Relaxed structures: amorphous C50H50 at 2.340 g/cm³

A learned potential made each cell by melting and quenching, and DFT then relaxed it at 0 K.

A cell of the glass, at a fixed density (76 C and 76 H atoms), relaxed in r2SCAN+rVV10:
152
Lattice="8.8881 0 0 0 8.8881 0 0 0 8.8881" pbc="T T T"
H 4.498 4.586 0.032
C 8.155 5.674 0.049
H 4.514 0.256 0.116
C 5.161 1.119 0.101
H 4.945 3.151 0.14
H 7.554 4.783 0.085
C 0.796 1.522 0.158
C 3.042 2.405 0.161
H 2.502 6.886 0.24
C 7.491 0.41 0.322
C 1.134 4.065 0.34
C 3.525 4.896 0.326
H 6.675 3.003 0.43
H 7.588 8.228 0.389
C 4.446 2.307 0.571
C 2.936 7.789 0.588
C 2.601 3.804 0.657
H 4.998 6.637 0.658
C 8.607 1.029 0.944
C 2.063 1.574 0.955
H 5.934 4.984 0.989
H 2.371 0.568 1.094
C 6.292 0.782 1.086
H 3.727 5.503 1.229
H 0.679 4.157 1.306
C 8.127 6.46 1.287
H 0.077 7.146 1.26
H 7.24 7.066 1.336
C 6.873 3.177 1.467
H 7.892 3.498 1.498
H 4.561 2.427 1.619
H 1.655 5.934 1.577
H 5.99 8.779 1.612
C 3.545 7.71 1.772
H 1.198 8.374 1.819
C 6.072 4.379 1.867
H 4.019 0.842 2.006
C 6.777 1.814 2.149
C 2.642 3.532 2.171
H 5.067 4.135 2.163
H 5.903 7.124 2.181
C 8.348 1.366 2.334
C 1.891 2.209 2.325
H 8.694 4.759 2.411
H 0.146 3.316 2.457
H 3.667 3.351 2.454
C 8.113 5.653 2.538
C 3.468 6.496 2.458
C 2.099 5.972 2.557
C 4.056 8.822 2.558
H 7.805 8.321 2.743
C 0.465 2.371 2.84
C 6.696 5.278 2.877
C 1.027 8.356 2.881
H 2.422 1.601 3.041
H 4.788 1.817 3.025
H 5.033 8.672 2.97
C 8.556 0.092 3.143
C 2.188 4.587 3.114
C 5.903 6.513 3.073
H 1.771 0.1 3.334
C 5.815 1.914 3.312
H 3.42 0.032 3.429
H 1.187 4.346 3.415
C 1.238 6.928 3.425
C 4.496 6.288 3.48
H 7.487 3.445 3.59
C 8.75 6.437 3.59
H 5.869 2.892 3.735
H 4.915 4.262 3.823
H 6.686 4.831 3.851
H 6.466 8.323 3.866
H 5.936 1.185 4.106
H 3.221 2.536 4.124
H 4.378 7.145 4.133
C 6.519 7.277 4.19
C 0.315 2.569 4.326
C 4.417 5.073 4.33
H 3.011 7.305 4.312
C 2.982 4.599 4.44
C 7.946 7.035 4.427
C 7.851 3.14 4.543
C 8.357 0.361 4.621
H 1.021 3.296 4.664
C 2.068 6.985 4.678
H 7.378 0.796 4.76
H 3.588 0.984 4.789
H 7.189 2.376 4.878
H 8.24 5.119 4.892
H 1.086 5.197 4.895
H 1.477 0.97 5.023
C 3.145 3.186 4.981
C 0.467 1.335 5.149
H 5.226 2.796 5.185
C 2.074 5.527 5.193
H 2.282 2.852 5.527
C 7.884 4.289 5.464
C 8.268 7.951 5.511
H 4.78 8.881 5.539
C 6.02 7.37 5.586
C 5.117 5.235 5.715
H 3.948 6.97 5.666
C 3.894 0.587 5.752
C 4.372 2.959 5.823
C 1.799 7.887 5.781
C 4.868 6.683 6.144
C 6.628 4.812 6.173
H 6.829 2.291 6.298
C 0.581 7.853 6.325
C 7.018 7.865 6.309
C 2.724 8.821 6.368
C 8.86 4.083 6.539
C 0.138 1.547 6.632
C 2.02 5.383 6.644
H 6.995 5.717 6.642
H 8.011 1.183 6.724
C 4.216 1.754 6.701
C 4.675 4.135 6.65
H 0.076 6.149 6.723
H 2.474 4.467 6.966
H 5.891 0.54 7.064
H 2.37 2.794 7.108
C 0.284 2.926 7.107
C 0.622 5.284 7.094
H 2.48 6.227 7.129
C 6.022 3.919 7.25
C 2.26 0.776 7.308
C 6.456 2.501 7.276
H 3.892 4.345 7.334
H 6.975 8.005 7.358
C 5.463 1.417 7.525
C 4.631 7.152 7.535
H 4.591 8.223 7.454
C 2.977 2.007 7.56
C 0.896 0.738 7.742
C 0.515 8.206 7.734
H 3.63 6.895 7.797
H 7.283 2.384 7.934
H 7.764 6.271 8.131
H 8.467 7.928 8.131
H 7.423 0.623 8.162
H 6.119 4.357 8.229
H 1.26 7.662 8.278
H 6.094 5.914 8.396
H 3.137 5.535 8.465
C 0.448 2.933 8.574
C 0.648 5.323 8.557
C 5.54 6.791 8.634
H 6.234 7.583 8.83
H 2.961 8.575 8.76
H 8.312 3.074 8.86
H 1.277 6.136 8.862

A cell of the glass, at a fixed density (76 C and 76 H atoms), relaxed in r2SCAN+rVV10:
152
Lattice="8.8881 0 0 0 8.8881 0 0 0 8.8881" pbc="T T T"
H 1.8 5.039 0.019
C 7.635 6.079 0.016
C 6.927 2.897 0.122
H 2.825 6.861 0.174
H 5.976 2.398 0.294
H 8.397 5.364 0.268
H 0.069 0.042 0.434
H 3.405 1.589 0.438
H 1.203 6.98 0.51
C 3.782 6.758 0.635
C 3.196 0.574 0.725
C 4.106 5.338 0.929
C 7.718 7.348 0.921
C 5.631 8.845 0.947
H 2.56 2.779 0.969
C 0.843 1.492 1.085
C 1.497 2.846 1.105
H 1.477 8.361 1.102
H 0.763 5.49 1.151
H 6.164 0.83 1.294
C 5.583 5.265 1.253
C 1.869 0.426 1.378
H 7.97 4.197 1.418
C 1.002 6.487 1.43
H 4.076 3.008 1.509
C 7.266 3.387 1.499
C 4.252 0.033 1.63
C 6.424 7.699 1.553
H 7.944 0.557 1.663
H 3.516 5.028 1.768
C 3.804 7.512 1.915
C 5.016 2.93 1.996
C 5.984 4.008 1.983
H 1.924 6.436 1.953
C 8.638 1.254 2.094
H 1.839 4.592 2.093
C 5.87 6.436 2.148
C 8.697 7.061 2.108
C 1.221 3.738 2.219
H 0.232 4.104 2.175
H 2.822 7.548 2.319
H 2.855 2.355 2.482
C 7.744 2.386 2.546
H 6.71 8.185 2.496
H 8.227 6.208 2.575
C 5.327 1.874 2.779
C 1.921 0.507 2.89
C 4.261 0.89 2.94
H 6.629 6.129 2.86
C 4.676 6.843 2.908
H 6.129 4.276 3.025
H 4.272 3.931 3.134
H 2.733 4.615 3.095
C 0.473 0.545 3.227
C 2.932 1.579 3.202
H 1.374 3.287 3.185
C 6.616 1.716 3.252
H 8.312 2.956 3.253
H 1.789 6.071 3.324
C 8.827 8.008 3.385
H 2.298 8.506 3.377
H 0.207 5 3.491
H 5.035 7.65 3.522
C 3.583 4.526 3.703
H 4.434 0.238 3.79
H 7.455 4.569 3.777
C 7.464 8.205 3.936
C 4.139 5.905 3.963
C 6.857 0.638 4.23
H 0.264 1.058 4.17
H 5.389 3.272 4.304
C 8.369 4.871 4.255
C 1.745 6.302 4.36
H 6.036 5.069 4.523
C 2.772 2.214 4.555
C 0.558 7.185 4.627
H 5.881 0.393 4.652
C 7.1 7.155 4.663
H 3.297 7.721 4.748
H 1.734 2.053 4.839
H 1.518 5.353 4.807
C 3.126 6.647 4.823
C 3.149 3.671 4.864
C 5.261 5.701 4.91
H 0.926 3.41 5.019
C 8.192 6.219 4.994
H 1.5 0.148 5.098
H 3.322 1.612 5.239
C 8.825 3.748 5.242
H 5.168 7.82 5.162
H 5.167 1.937 5.303
C 7.761 2.676 5.301
C 5.356 2.997 5.347
H 2.291 4.145 5.312
C 5.838 6.998 5.34
C 7.609 1.233 5.37
C 1.041 8.217 5.634
H 4.298 0.2 5.753
C 6.692 3.331 5.797
C 4.21 3.72 5.909
C 4.586 5.142 6.086
C 3.492 6.163 6.244
H 1.879 7.801 6.17
H 7.109 8.356 6.166
C 7.975 5.7 6.399
H 5.935 6.959 6.414
C 7.658 0.305 6.539
H 1.432 5.725 6.523
H 1.185 1.652 6.588
C 8.632 4.424 6.564
C 3.949 0.439 6.749
H 3.075 1.049 6.657
H 1.655 3.323 6.651
H 4.014 6.975 6.73
C 0.189 8.73 6.736
H 3.888 3.252 6.821
C 7.18 4.353 6.754
H 5.695 1.627 6.923
H 5.316 5.261 6.851
C 2.334 5.841 7.099
H 3.624 8.398 7.196
H 7.765 2.302 7.304
C 0.952 0.966 7.395
H 0.395 4.366 7.368
H 7.012 7.193 7.369
C 7.909 6.617 7.526
C 5.008 1.1 7.565
H 1.877 0.543 7.747
C 1.959 3.395 7.673
H 2.185 6.746 7.653
C 0.02 7.673 7.743
H 2.71 2.623 7.805
H 5.55 3.742 7.771
H 5.646 8.028 7.847
H 4.45 4.868 7.91
H 0.982 7.31 8.009
C 7.273 0.455 8.076
C 6.509 4.095 8.094
C 2.446 4.735 8.098
H 4.589 1.867 8.2
H 5.719 6.054 8.228
C 5.828 0.103 8.328
C 7.755 1.879 8.293
C 0.33 1.758 8.533
C 0.911 3.115 8.65
H 0.149 3.87 8.738
C 3.792 4.533 8.654
H 3.217 8.881 8.711
H 4.004 3.485 8.805
C 6.326 5.389 8.846
H 4.49 7.153 8.807
C 8.221 8.378 8.837

A cell of the glass, at a fixed density (76 C and 76 H atoms), relaxed in r2SCAN+rVV10:
152
Lattice="8.8881 0 0 0 8.8881 0 0 0 8.8881" pbc="T T T"
H 2.077 0.843 0.069
H 5.754 1.024 0.108
C 0.063 1.796 0.079
C 1.229 5.81 0.099
C 6.801 0.938 0.231
C 7.51 2.253 0.331
C 2.394 4.877 0.279
C 5.704 3.938 0.388
C 7.396 6.486 0.425
C 4.874 2.776 0.638
C 1.893 3.464 0.594
H 2.788 2.865 0.656
C 6.011 6.87 0.662
C 1.943 0.761 1.131
H 1.559 7.639 1.134
H 8.366 4.17 1.299
C 0.538 1.248 1.401
H 7.444 2.568 1.367
C 0.582 5.876 1.434
C 3.66 7.752 1.369
C 3.173 5.181 1.514
C 8.18 6.491 1.487
C 7.005 0.325 1.562
H 2.657 1.424 1.616
H 3.788 4.308 1.608
H 8.851 8.151 1.602
C 2.261 8.283 1.605
C 5.903 4.539 1.779
C 5.467 6.008 1.803
C 6.011 8.094 1.753
C 8.469 0.215 1.905
C 4.868 2.359 1.912
H 6.956 4.609 1.95
C 4.002 6.343 1.905
C 1.264 3.49 1.97
C 0.232 4.536 1.99
C 4.646 8.667 2.021
H 1.23 6.394 2.088
H 6.614 1.126 2.187
C 4.345 1.163 2.347
H 2.486 5.109 2.32
C 0.572 2.267 2.464
H 8.424 2.48 2.693
H 2.01 3.682 2.719
C 6.187 6.942 2.74
H 2.032 8.299 2.653
C 5.397 3.442 2.76
C 7.635 6.761 2.799
H 8.527 0.289 2.983
H 3.876 6.379 2.973
H 2.386 6.751 3.075
H 7.941 7.716 3.155
H 6.263 3.042 3.297
H 3.363 3.791 3.345
H 7.728 3.86 3.352
C 8.536 4.564 3.386
C 4.464 0.273 3.481
H 6.529 0.556 3.567
H 1.28 0.675 3.598
H 1.296 5.562 3.564
H 0.465 8.012 3.597
C 1.178 1.736 3.722
H 2.198 2.108 3.806
C 4.341 3.662 3.776
C 7.955 5.838 3.918
C 1.817 6.429 3.903
H 3.183 7.651 3.882
H 6.179 4.792 4.013
H 0.374 4.149 4.071
C 5.7 0.401 4.224
C 5.827 6.827 4.175
H 7.304 1.751 4.268
H 4.773 6.611 4.26
H 2.56 0.251 4.442
H 4.304 2.765 4.373
H 4.557 4.5 4.4
C 0.856 7.42 4.392
C 3.439 8.535 4.391
C 6.63 5.593 4.551
H 3.507 5.535 4.656
H 7.995 0.018 4.813
H 7.712 3.31 4.831
H 5.656 1.271 4.863
C 0.432 1.959 5.022
C 7.847 2.274 5.027
C 2.599 5.95 5.034
C 8.752 6.533 5.005
C 6.052 8.071 4.993
H 1.266 8.107 5.118
H 3.096 1.732 5.258
H 5.809 3.498 5.301
H 1.723 3.555 5.25
H 3.209 3.803 5.424
H 2.019 5.138 5.402
H 0.414 5.741 5.488
H 0.553 1.019 5.564
C 7.374 8.46 5.58
C 3.726 8.072 5.842
C 1.018 3.046 5.881
H 4.619 5.501 5.873
H 4.644 1.687 6.021
H 7.876 4.68 5.963
C 6.886 5.122 5.961
H 0.26 3.777 6.13
C 8.033 7.257 6.085
C 5.147 7.733 6.09
C 3.588 1.604 6.215
C 2.834 6.872 6.166
C 5.927 4.007 6.25
C 7.415 2.022 6.444
C 3.391 3.972 6.461
C 4.654 4.674 6.562
H 1.879 7.207 6.572
H 5.931 0.612 6.651
C 7.011 0.593 6.658
C 3.279 0.274 6.783
H 2.616 4.634 6.799
H 8.824 7.552 6.766
H 2.206 0.129 6.885
C 7.053 6.345 6.866
H 8.317 2.195 6.999
H 0.66 5.36 6.961
H 3.289 6.316 6.964
H 1.502 1.487 7.112
C 3.112 2.691 7.095
C 6.393 2.921 7.135
C 5.719 7.047 7.14
H 0.416 0.504 7.151
C 1.638 2.539 7.156
H 5.526 2.307 7.332
H 4.706 5.195 7.497
H 4.982 0.372 7.879
C 0.255 5.611 7.921
C 7.446 0.173 8.017
C 3.954 0.161 8.094
C 0.005 0.475 8.148
H 3.497 2.653 8.081
C 7.877 6.042 8.061
H 0.277 3.743 8.201
H 7.277 8.027 8.166
H 7.603 4.171 8.31
H 3.057 4.87 8.322
C 0.955 2.927 8.442
C 5.171 7.035 8.408
H 3.053 7.161 8.375
C 6.888 3.386 8.468
H 0.53 8.549 8.64
H 4.607 2.129 8.743
H 5.219 4.702 8.695
H 1.627 6.8 8.735
H 3.631 0.9 8.787
C 3.906 7.701 8.757

A cell of the glass, at a fixed density (76 C and 76 H atoms), relaxed in r2SCAN+rVV10:
152
Lattice="8.8881 0 0 0 8.8881 0 0 0 8.8881" pbc="T T T"
H 6.474 4.518 0.094
H 7.22 7.122 0.24
C 0.583 7.388 0.434
C 5.198 7.517 0.434
H 7.737 3.692 0.605
C 6.367 6.577 0.587
C 3.918 6.781 0.57
H 3.112 7.494 0.609
C 0.947 3.833 0.696
C 1.909 4.933 0.683
H 1.613 7.443 0.713
C 8.754 8.657 0.688
H 3.704 0.289 0.764
C 6.093 0.955 0.798
H 5.188 1.548 0.753
C 2.731 2.104 0.842
H 7.702 8.504 0.794
H 2.006 0.2 0.92
H 3.632 2.708 0.948
H 4.817 4.345 0.925
H 6.063 3.146 1.043
H 8.284 5.229 1.037
H 0.211 6.553 0.991
C 8.478 4.195 1.204
C 2.877 0.697 1.301
C 5.589 8.569 1.37
H 7.912 1.819 1.502
C 1.567 2.751 1.502
H 0.173 0.162 1.634
H 0.784 2.012 1.573
C 2.479 5.267 1.815
C 3.774 5.932 1.805
C 6.95 1.553 1.919
C 4.725 4.797 1.893
C 6.764 6.182 1.959
H 6.326 8.161 2.026
H 4.789 8.838 2.001
C 6.162 2.778 2.057
H 1.987 7.343 2.307
H 8.343 7.532 2.274
H 5.161 2.514 2.351
H 0.828 0.856 2.547
H 4.245 4.028 2.476
C 8.174 3.886 2.611
C 6.012 5.108 2.577
C 7.793 6.702 2.624
C 2.855 0.338 2.759
H 3.106 3.018 2.861
H 8.625 2.952 2.868
C 2.035 3.17 2.876
C 6.735 3.831 2.863
H 8.153 0.197 3.001
H 0.934 5.001 3.032
C 3.897 6.765 3.003
H 4.863 7.234 2.956
C 2.747 7.727 2.988
C 1.943 4.667 3.062
C 7.28 0.766 3.213
C 1.533 0.827 3.347
H 8.566 4.619 3.281
H 4.921 0.499 3.396
H 4.029 1.951 3.399
H 6.548 0.009 3.467
H 8.203 6.281 3.523
C 3.95 0.899 3.586
H 5.798 5.51 3.556
H 0.213 8.125 3.817
C 1.536 2.196 3.886
H 6.583 3.589 3.89
H 4.376 4.927 3.91
H 5.514 2.158 4.241
H 0.535 2.386 4.199
C 3.834 5.801 4.176
H 6.804 6.604 4.25
H 7.884 2.518 4.277
C 2.131 7.677 4.322
H 5.093 7.923 4.273
C 1.042 8.657 4.264
C 2.465 5.255 4.358
C 7.485 1.549 4.497
H 3.793 0.77 4.646
H 7.732 4.53 4.574
H 5.339 3.957 4.676
C 1.631 6.397 4.72
H 2.108 2.232 4.776
H 3.61 2.692 4.796
C 6.104 1.778 5.049
H 0.695 3.75 4.958
H 2.908 7.991 5.016
C 5.258 7.486 5.232
H 5.662 0.83 5.302
C 6.628 6.915 5.26
H 7.43 7.619 5.437
C 4.389 6.295 5.474
H 2.641 0.669 5.563
C 2.525 4.392 5.585
C 7.681 4.626 5.634
C 0.638 0.088 5.654
C 8.286 1.018 5.692
C 3.621 3.326 5.658
C 5.039 3.852 5.707
C 0.649 6.427 5.651
C 1.092 4.032 5.934
H 5.012 8.287 5.894
H 7.591 0.366 6.148
C 6.671 5.662 6.118
H 3.567 6.581 6.119
C 6.021 2.761 6.192
C 0.122 5.163 6.213
C 0.244 7.635 6.181
H 2.841 5.113 6.305
C 5.206 5.235 6.256
C 1.918 0.574 6.368
C 7.373 3.341 6.425
H 6.379 8.787 6.51
C 0.871 2.769 6.649
C 8.377 2.214 6.66
C 1.924 1.968 6.778
C 3.3 2.485 6.873
H 2.673 7.522 6.918
H 8.416 7.584 6.963
C 4.294 1.452 7.287
H 4.971 7.241 7.299
C 2.65 8.535 7.302
H 7.309 3.727 7.428
C 4.024 0.165 7.55
C 5.604 2.078 7.512
C 7.211 5.716 7.493
H 0.316 0.096 7.635
C 8.497 5.435 7.566
C 6.421 8.691 7.564
H 3.33 3.186 7.702
H 2.361 4.425 7.692
C 4.889 5.204 7.793
H 1.731 6.023 7.751
H 7.228 8.016 7.791
C 5.131 8.094 7.93
H 4.637 4.16 7.973
C 8.002 1.696 8.073
C 6.596 1.135 8.202
H 5.461 2.886 8.233
H 2.118 8.446 8.227
C 2.414 5.333 8.254
C 3.736 5.903 8.316
H 0.562 7.165 8.274
H 0.161 5.276 8.439
C 0.144 0.719 8.48
C 6.214 5.455 8.509
H 1.065 1.241 8.637
H 0.846 3.455 8.568
H 2.532 2.023 8.682
H 8.048 2.556 8.713

A cell of the glass, at a fixed density (76 C and 76 H atoms), relaxed in r2SCAN+rVV10:
152
Lattice="8.8881 0 0 0 8.8881 0 0 0 8.8881" pbc="T T T"
C 7.131 0.536 0.012
H 6.972 6.105 0.06
C 1.34 6.372 0.203
C 2.815 6.754 0.349
H 8.58 7.698 0.29
C 2.857 8.237 0.299
C 5.253 2.69 0.449
C 6.111 3.928 0.436
C 5.198 5.107 0.458
C 6.027 6.324 0.545
H 1.872 8.64 0.468
H 0.734 1.037 0.648
C 0.309 3.056 0.582
C 3.762 2.719 0.7
H 2.462 4.337 0.666
H 5.055 8.149 0.781
H 1.308 3.301 0.858
C 3.071 1.476 1.159
C 3.554 0.119 1.345
C 6.701 0.847 1.4
C 3.17 3.914 1.366
H 0.971 4.723 1.364
C 4.161 5.009 1.535
H 7.747 5.405 1.543
C 0.931 5.771 1.519
C 6.035 2.154 1.621
C 6.946 3.356 1.6
H 6.24 6.489 1.583
H 6.062 0.052 1.748
C 3.354 6.25 1.71
C 8.385 3.065 1.784
H 0.465 8.64 1.779
H 7.59 0.778 2.019
H 7.32 7.693 1.962
C 2.104 1.522 2.214
C 8.475 5.902 2.16
H 8.502 2.098 2.253
H 4.734 4.867 2.41
H 1.735 0.575 2.495
H 8.826 3.729 2.507
H 6.676 3.875 2.47
C 2.038 6.08 2.502
C 4.043 8.491 2.465
C 4.216 7.086 2.58
C 8.016 7.242 2.649
H 4.253 1.955 2.727
C 2.518 3.757 2.728
C 0.361 8.119 2.723
C 5.201 2.398 2.814
H 5.01 3.444 2.831
H 8.593 5.272 3.033
C 2.114 2.458 3.14
H 6.718 4.876 3.16
C 1.558 7.322 3.177
C 2.186 4.891 3.382
H 2.339 8.011 3.41
H 6.325 0.567 3.557
H 8.335 0.947 3.604
C 4.95 6.629 3.621
H 5.67 2.161 3.735
C 4.206 0.217 3.768
H 7.509 2.213 3.791
H 4.462 4.521 3.782
C 0.122 0.168 3.919
H 3.78 1.172 3.896
H 1.147 6.987 4.112
C 7.405 7.197 4.08
C 5.618 0.104 4.223
C 6.482 4.912 4.202
H 8.605 3.444 4.28
C 5.044 5.275 4.273
C 5.916 7.54 4.303
H 3.649 8.47 4.425
C 1.829 2.055 4.525
C 7.787 2.824 4.637
H 3.79 2.913 4.61
C 1.27 0.668 4.727
C 7.449 5.882 4.736
C 1.874 4.957 4.806
H 8.435 5.439 4.779
C 8.349 8.08 4.816
H 1.032 2.676 4.883
H 2.39 7.109 4.924
C 6.674 3.688 4.991
H 1.267 5.823 5.02
H 5.746 3.153 5.081
H 1.205 4.154 5.066
C 3.054 2.509 5.299
H 5.803 7.286 5.351
H 3.941 7.28 5.46
C 5.624 0.707 5.574
H 7.964 0.968 5.606
H 5.31 1.735 5.55
H 3.525 1.663 5.736
C 4.505 5.222 5.67
H 7.155 6.096 5.731
C 8.148 2.001 5.829
C 2.939 7.233 5.819
H 3.251 0.325 5.906
C 3.01 4.914 5.869
C 0.21 7.845 5.931
C 1.327 8.777 5.86
H 0.299 2.017 6.035
H 6.901 4.011 5.979
H 4.652 6.229 5.968
H 6.537 0.67 6.106
H 4.923 0.148 6.154
H 6.962 8.091 6.306
C 2.882 3.507 6.396
C 2.656 8.52 6.46
H 0.765 3.486 6.675
H 0.419 5.076 6.706
C 2.697 6.111 6.744
H 7.616 5.126 6.826
H 4.975 7.481 6.836
H 5.352 3.603 6.927
C 5.181 4.67 6.894
H 3.702 3.261 7.038
H 6.137 5.15 7.002
H 1.661 6.144 6.99
H 1.675 1.264 7.129
H 4.375 1.491 7.098
H 6.47 2.261 7.143
C 7.548 2.302 7.153
C 1.675 3.338 7.228
C 8.504 5.558 7.218
H 6.519 6.695 7.168
C 8.588 7.077 7.166
C 7.142 7.57 7.216
H 8.506 0.489 7.403
H 7.835 3.293 7.472
C 4.457 7.487 7.773
C 3.391 8.575 7.807
C 1.677 2.011 7.903
C 3.963 1.017 7.964
H 1.713 4.118 7.973
C 3.592 6.289 7.969
C 8.142 1.254 8.081
C 4.387 5.044 8.106
H 0.966 8.335 8.223
H 3.675 4.261 8.253
H 8.509 5.265 8.256
H 5.504 2.177 8.437
H 6.689 4.006 8.42
H 1.348 5.518 8.445
C 0.446 7.426 8.449
C 6.628 8.325 8.351
H 4.786 0.831 8.624
C 2.973 1.867 8.639
C 0.469 1.77 8.78
H 8.859 3.815 8.786
C 5.482 7.602 8.874

A cell of the glass, at a fixed density (76 C and 76 H atoms), relaxed in r2SCAN+rVV10:
152
Lattice="8.8881 0 0 0 8.8881 0 0 0 8.8881" pbc="T T T"
H 3.408 0.11 0.099
C 3.195 6.623 0.062
C 6.899 7.05 0.057
C 8.179 0.63 0.154
H 5.921 5.329 0.217
H 5.383 2.923 0.34
H 1.715 4.422 0.314
H 6.77 2.251 0.412
H 1.001 1.796 0.548
C 4.435 7.281 0.471
H 5.659 0.553 0.575
H 7.295 3.863 0.614
C 4.367 2.993 0.681
H 0.119 3.497 0.713
C 0.667 6.537 0.945
C 4.194 4.522 0.973
H 8.021 0.359 1.18
H 1.736 3.17 1.229
C 5.657 5.032 1.216
C 2.136 6.819 1.159
H 2.142 7.905 1.271
H 2.561 1.476 1.41
H 8.205 1.9 1.439
C 0.802 3.617 1.528
C 7.131 7.082 1.51
H 6.018 1.248 1.626
C 6.85 4.137 1.557
H 0.905 4.682 1.648
H 3.759 0.314 1.799
C 4.799 7.335 1.878
H 6.885 8.084 1.859
H 1.217 0.449 2.044
C 4.336 2.362 2.032
H 7.596 4.808 1.984
C 5.906 6.286 2.034
C 8.597 6.963 1.991
H 8.833 8.028 2.032
C 3.349 1.26 2.115
H 5.292 8.282 2.104
C 3.324 4.846 2.197
H 2.568 4.097 2.288
C 5.698 1.95 2.376
C 2.654 6.238 2.416
C 8.057 2.155 2.454
C 6.789 2.956 2.49
C 0.338 2.964 2.748
H 4.028 3.065 2.783
C 3.76 7.12 2.881
H 1.874 8.105 3.047
C 1.497 0.218 3.067
H 1.114 2.366 3.15
H 3.934 4.722 3.071
H 6.005 6.039 3.075
C 8 0.91 3.207
H 1.296 4.99 3.308
C 2.661 1.082 3.416
H 4.79 0.543 3.524
H 6.756 3.345 3.478
H 0.091 3.69 3.474
H 5.382 4.619 3.503
C 1.558 6.018 3.47
C 0.083 6.598 3.461
C 6.872 0.359 3.595
C 5.657 1.153 3.602
H 2.412 2.04 3.821
C 0.261 0.272 3.897
H 2.258 3.677 3.999
H 6.519 7.253 3.988
H 8.287 4.569 4.124
C 3.948 7.581 4.11
H 3.271 0.631 4.187
H 7.164 5.819 4.248
H 3.307 5.507 4.331
C 8.607 7.812 4.319
H 4.828 8.13 4.338
C 8.199 5.605 4.365
C 7.093 8.064 4.396
C 5.549 4.434 4.543
H 3.814 3.175 4.633
H 6.588 4.207 4.64
H 7.6 2.161 4.728
C 2.413 5.981 4.705
C 5.554 1.945 4.905
H 0.37 2.125 4.891
H 0.748 3.612 4.878
H 2.192 8.122 4.944
C 4.808 3.248 5.039
C 1.807 3.704 4.973
H 5.49 6.542 5.002
C 0.518 1.097 5.125
C 2.926 7.351 5.139
H 1.571 1.01 5.373
C 5.316 5.588 5.449
H 1.192 7.08 5.438
H 4.995 1.288 5.538
C 6.907 2.053 5.535
H 2.124 2.855 5.533
C 0.2 7.335 5.629
C 2.035 4.961 5.681
H 4.286 5.561 5.752
C 8.552 5.939 5.84
H 5.552 8.403 5.832
C 6.632 8.386 5.778
H 7.849 3.886 5.94
H 4.06 0.55 6.083
C 7.159 0.784 6.316
H 2.888 4.844 6.338
C 8.688 0.756 6.401
H 3.07 2.32 6.459
C 7.257 3.175 6.494
C 4.769 3.367 6.522
C 0.834 5.214 6.487
H 6.938 7.592 6.456
C 3.31 7.533 6.606
H 2.501 0.598 6.745
C 6.104 5.391 6.696
H 4.248 7.029 6.709
C 0.309 8.309 6.71
H 0.476 4.254 6.825
C 7.466 5.893 6.848
H 1.346 8.496 6.811
C 3.474 0.145 6.889
H 1.246 2.284 6.963
C 3.783 2.746 7.131
C 6.042 3.91 7.055
H 5.659 1.846 7.255
C 0.38 1.787 7.38
H 5.548 5.838 7.491
H 5.426 7.357 7.476
C 6.351 1.113 7.6
H 8.86 7.91 7.636
C 8.112 2.708 7.673
H 2.192 3.825 7.675
C 1.38 5.846 7.711
C 2.415 7.019 7.721
H 4.181 5.149 7.812
H 6.081 3.85 8.126
C 7.771 6.294 8.148
H 1.88 7.867 8.088
C 3.986 0.647 8.241
H 8.413 3.617 8.186
C 2.189 4.695 8.313
C 5.45 0.269 8.446
C 7.298 1.756 8.52
C 3.626 2.197 8.471
C 5.577 7.659 8.481
H 7.89 8.618 8.52
C 0.26 6.21 8.619
H 1.411 0.313 8.655
C 0.663 1.092 8.698
H 2.563 2.184 8.673
C 3.541 5.189 8.681
